Relaxed structures: Fm-3m Cu(100) on Pm-3m Ti3AlN(100)

5 cells of Cu(100) on 2 of Ti3AlN(100), with [031] along [011]; the film is strained by +3.0% and +3.0% in the plane and −4.5% along its normal. The learned potential PET-MAD placed the film on the substrate, for up to three pairs of terminations. DFT then relaxed up to 6 Å on each side of the interface, with the rest of the substrate held and the rest of the film rigid, and the same atoms of each slab alone.

The interface (Al6Cu35N6Ti18), relaxed in r2SCAN+rVV10:
65
Lattice="4.1096 4.1096 0 -4.1096 4.1096 0 0 0 35.84" pbc="T T F"
N 2.054 2.054 6.671
N 2.054 6.164 6.671
Ti -0.003 2.057 7.004
Ti -2.058 4.109 7.007
Ti 2.051 4.109 7.007
Ti -0.003 6.167 7.004
Al -0.001 0.002 8.863
Ti -2.057 2.058 8.871
Ti 2.052 2.058 8.871
Al -0.001 4.112 8.863
Ti -0.005 2.052 10.919
N 2.051 2.055 10.922
Ti -2.056 4.111 10.92
Ti 2.054 4.111 10.92
Ti -0.005 6.162 10.919
N 2.051 6.165 10.922
Ti -2.052 2.053 12.977
Ti 2.047 2.053 12.977
Al -0.003 4.115 12.981
Al -0.002 8.211 12.982
Ti -0.002 2.058 14.974
Ti -2.062 4.107 15.022
Ti 2.058 4.107 15.034
Ti -0.002 6.157 15.001
N 2.046 2.056 15.058
N 2.059 6.158 15.058
Ti -1.735 2.002 17.097
Ti 1.731 2.101 17.096
Al -0.037 4.359 17.09
Al 0.031 7.961 17.09
Cu -2.059 4.105 18.88
Cu -0.422 0.864 19.162
Cu 0.41 3.233 19.161
Cu 1.125 5.687 19.201
Cu -1.135 6.63 19.203
Cu 1.268 1.617 20.799
Cu -1.278 2.481 20.799
Cu 2.049 4.103 20.841
Cu -0.479 4.887 20.851
Cu 0.469 7.429 20.851
Cu -0.41 0.833 22.501
Cu 0.399 3.265 22.501
Cu 1.216 5.735 22.517
Cu -1.226 6.581 22.516
Cu -2.06 4.104 22.559
Cu 1.228 1.638 24.218
Cu -1.238 2.46 24.218
Cu 2.05 4.104 24.218
Cu -0.416 4.926 24.218
Cu 0.406 7.391 24.218
Cu -0.417 0.816 25.891
Cu 0.405 3.281 25.891
Cu -2.061 4.103 25.891
Cu 1.227 5.747 25.891
Cu -1.239 6.569 25.891
Cu 1.226 1.636 27.598
Cu -1.24 2.458 27.598
Cu 2.048 4.102 27.598
Cu -0.418 4.924 27.598
Cu 0.404 7.39 27.598
Cu -0.417 0.814 29.239
Cu 0.404 3.279 29.239
Cu -2.061 4.101 29.239
Cu 1.226 5.745 29.239
Cu -1.239 6.567 29.239

The strained slab of Fm-3m Cu(100) alone (Cu35), relaxed in r2SCAN+rVV10:
35
Lattice="4.1096 4.1096 0 -4.1096 4.1096 0 0 0 24" pbc="T T F"
Cu -0.416 0.814 6.953
Cu 0.407 3.28 6.953
Cu -2.06 4.102 6.952
Cu 1.228 5.747 6.953
Cu -1.238 6.568 6.953
Cu 1.228 1.636 8.599
Cu -1.237 2.459 8.599
Cu 2.05 4.102 8.599
Cu -0.416 4.924 8.599
Cu 0.406 7.391 8.599
Cu -0.416 0.815 10.303
Cu 0.407 3.281 10.304
Cu -2.059 4.103 10.303
Cu 1.228 5.747 10.303
Cu -1.237 6.568 10.303
Cu 1.229 1.637 12.002
Cu -1.237 2.459 12.002
Cu 2.051 4.103 12.002
Cu -0.415 4.925 12.002
Cu 0.407 7.39 12.002
Cu -0.416 0.815 13.675
Cu 0.406 3.281 13.675
Cu -2.06 4.103 13.675
Cu 1.228 5.746 13.675
Cu -1.238 6.568 13.675
Cu 1.227 1.635 15.382
Cu -1.239 2.457 15.382
Cu 2.049 4.101 15.382
Cu -0.417 4.923 15.382
Cu 0.405 7.389 15.382
Cu -0.416 0.813 17.024
Cu 0.405 3.278 17.024
Cu -2.06 4.1 17.024
Cu 1.227 5.744 17.024
Cu -1.238 6.566 17.024

The interface (Al6Cu35N6Ti18), relaxed in r2SCAN+rVV10:
65
Lattice="4.1096 4.1096 0 -4.1096 4.1096 0 0 0 35.84" pbc="T T F"
Ti -2.058 2.057 6.636
Ti 2.052 2.057 6.636
Al 0.002 0.002 6.7
Al 0.002 4.112 6.7
N -2.054 2.055 8.643
N -2.054 6.164 8.643
Ti -0.001 2.054 8.653
Ti -2.054 4.11 8.656
Ti 2.056 4.11 8.656
Ti -0.001 6.164 8.653
Ti -2.053 2.056 10.694
Ti 2.057 2.056 10.694
Al -4.107 4.111 10.714
Al 0.002 4.111 10.714
N -2.052 2.058 12.729
Ti 0.007 1.872 12.767
N 2.058 2.058 12.764
Ti -1.866 4.117 12.768
Ti 1.873 4.109 12.767
Ti -0.001 6.353 12.769
Al 0.003 0.004 14.789
Ti -2.05 2.06 14.786
Al 0.004 4.114 14.789
Ti 2.058 2.058 14.864
N -2.049 2.061 16.774
N 2.061 2.061 16.974
Ti -0.003 1.558 17.057
Ti -1.546 4.106 17.057
Ti 1.559 4.124 17.056
Ti 0.015 6.673 17.057
Cu 2.061 2.063 19.007
Cu -0.387 2.955 19.187
Cu -2.942 3.724 19.187
Cu 2.952 4.513 19.188
Cu 0.402 5.281 19.188
Cu -2.048 2.064 20.82
Cu 0.443 1.29 20.852
Cu 1.287 3.681 20.852
Cu -1.275 4.555 20.851
Cu -0.431 6.947 20.852
Cu -0.415 2.904 22.529
Cu -2.889 3.698 22.529
Cu 2.901 4.54 22.529
Cu 0.427 5.333 22.529
Cu 2.061 2.064 22.576
Cu 0.417 1.242 24.238
Cu -2.048 2.064 24.238
Cu 1.239 3.708 24.238
Cu -1.226 4.53 24.238
Cu -0.405 6.995 24.238
Cu 2.06 2.064 25.911
Cu -0.405 2.886 25.911
Cu -2.871 3.708 25.911
Cu 2.882 4.53 25.911
Cu 0.417 5.351 25.911
Cu 0.415 1.24 27.618
Cu -2.05 2.062 27.618
Cu 1.237 3.706 27.618
Cu -1.228 4.528 27.618
Cu -0.406 6.994 27.618
Cu 2.06 2.062 29.26
Cu -0.406 2.884 29.26
Cu -2.872 3.705 29.26
Cu 2.882 4.527 29.26
Cu 0.416 5.349 29.26
